Relaxed surfaces of B8O8F12Si (P1)

Miller indices refer to the conventional cell with roughly a = 6.2 Å, b = 6.2 Å, c = 10.1 Å, alpha = 90.0°, beta = 90.0°, gamma = 96.4°. A slab's termination, or an adsorbate's site, needn't be the most stable one. Unless it was free, the lattice is the bulk crystal's, which may come from another functional.

A (001) slab (16 B, 24 F, 16 O and 2 Si atoms), relaxed in r2SCAN with the first 25 atoms held:
58
Lattice="6.2046 0 0 0.6939 6.1668 0 0 0 31.6512" pbc="T T F"
F 2.144 4.778 12.854
F 1.902 2.242 13.06
Si 2.041 3.581 13.849
F 3.331 3.529 14.725
F 0.787 3.776 14.756
F 1.863 2.036 16.903
F 5.086 2.15 16.895
F 5.304 5.146 16.895
F 2.319 5.25 16.905
B 1.444 1.989 18.168
B 5.187 2.562 18.154
B 4.892 5.077 18.157
B 2.431 5.65 18.171
O 0.872 0.644 18.509
O 0.388 2.983 18.492
O 4.318 3.725 18.486
O 3.834 6.066 18.502
O 4.866 1.442 19.126
O 2.595 2.186 19.13
O 2.111 4.524 19.131
O 6.044 5.266 19.124
B 5.92 0.45 19.468
B 3.463 1.023 19.467
B 3.172 3.533 19.457
B 0.705 4.106 19.459
F 1.745 1.743 6.886
F 4.969 1.853 6.879
F 5.19 4.832 6.881
F 2.206 4.931 6.89
B 1.329 1.684 8.149
B 5.072 2.257 8.144
B 4.777 4.769 8.145
B 2.316 5.34 8.152
O 0.756 0.336 8.486
O 6.476 2.676 8.482
O 4.203 3.419 8.477
O 3.719 5.759 8.484
O 4.75 1.135 9.107
O 2.48 1.878 9.115
O 1.996 4.217 9.12
O 5.929 4.961 9.109
B 5.807 0.144 9.448
B 3.348 0.715 9.45
B 3.055 3.225 9.446
B 0.59 3.799 9.447
F 6.215 0.205 10.712
F 3.247 0.31 10.713
F 3.483 3.282 10.707
F 0.474 3.393 10.711
F 0.121 0.508 20.732
F 3.359 0.62 20.73
F 3.601 3.594 20.72
F 0.595 3.696 20.721
F 2.245 5.09 22.897
F 2.186 2.545 23.13
F 4.335 3.824 23.625
Si 2.777 3.868 23.708
F 2.348 4.014 25.201

A (-112) slab (24 B, 36 F, 24 O and 3 Si atoms), relaxed in r2SCAN with the first 34 atoms held:
87
Lattice="8.2703 0 0 -0.1485 13.4721 0 0 0 23.8893" pbc="T T F"
F 8.018 7.59 10.137
F 0.022 4.55 10.306
F 4.139 4.577 10.314
O 2.47 1.675 10.432
O 6.604 1.684 10.427
B 8.047 1.34 10.561
B 3.915 1.35 10.555
F 3.877 10.633 11.04
F -0.001 0.164 11.14
F 4.159 0.178 11.144
O 0.402 2.472 11.331
O 4.537 2.487 11.313
B 3.911 3.862 11.412
B 8.052 3.851 11.415
B 1.848 2.309 11.647
B 5.979 2.321 11.634
O 2.469 3.691 11.733
O 6.606 3.695 11.73
F 2.078 6.001 11.908
F 6.21 6.004 11.923
F 2.154 9.276 12.328
Si 2.978 10.6 12.315
F 1.996 11.813 12.309
B 1.847 4.829 12.492
B 5.981 4.825 12.5
O 0.402 4.493 12.622
O 4.538 4.49 12.628
F 2.088 1.605 12.748
F 6.202 1.611 12.74
F 3.884 10.677 13.583
F 4.158 7.637 13.752
F 0.004 7.664 13.76
O 2.47 4.771 13.873
O 6.606 4.762 13.878
F 4.3 11.649 5.672
B 3.668 12.294 6.61
O 2.352 12.284 6.775
F 0.028 1.578 6.876
F 4.063 1.842 6.906
F 0.163 10.732 6.952
B 7.779 11.798 7.319
O 6.46 11.907 7.301
O 4.405 13.121 7.513
F 0.011 7.053 7.659
O 0.265 12.921 7.763
B 8.045 0.821 7.948
B 3.892 0.966 7.902
B 1.777 12.761 7.979
O 2.473 0.707 8.233
B 5.753 12.765 8.156
O 6.619 0.657 8.259
F 6.599 8.802 8.417
F 2.025 2.99 8.543
F 6.215 2.96 8.496
Si 7.267 7.435 8.781
F 6.165 6.339 8.888
B 5.993 1.765 9.048
B 1.834 1.772 9.057
F 1.97 11.998 9.075
O 0.403 1.401 9.185
O 4.546 1.421 9.169
F 5.541 12.293 9.397
B 3.919 4.434 14.009
B 8.059 4.448 14.004
F 8.212 0.274 14.558
F 4.132 3.249 14.581
F 0.018 3.261 14.583
O 4.557 5.55 14.774
O 0.42 5.564 14.761
B 3.982 6.971 14.917
B 8.108 6.986 14.919
B 1.852 5.397 15.082
B 5.988 5.383 15.091
O 2.505 6.786 15.228
O 6.638 6.777 15.254
F 6.276 1.408 15.792
B 1.774 7.804 15.913
Si 7.573 0.557 15.952
O 0.47 7.59 16.025
O 4.593 7.574 16.035
B 5.904 7.756 15.998
F 2.092 4.687 16.186
F 6.233 4.667 16.191
F 2.388 8.858 16.362
F 6.521 8.739 16.583
F 7.059 12.668 16.626
F 0.321 1.312 16.861
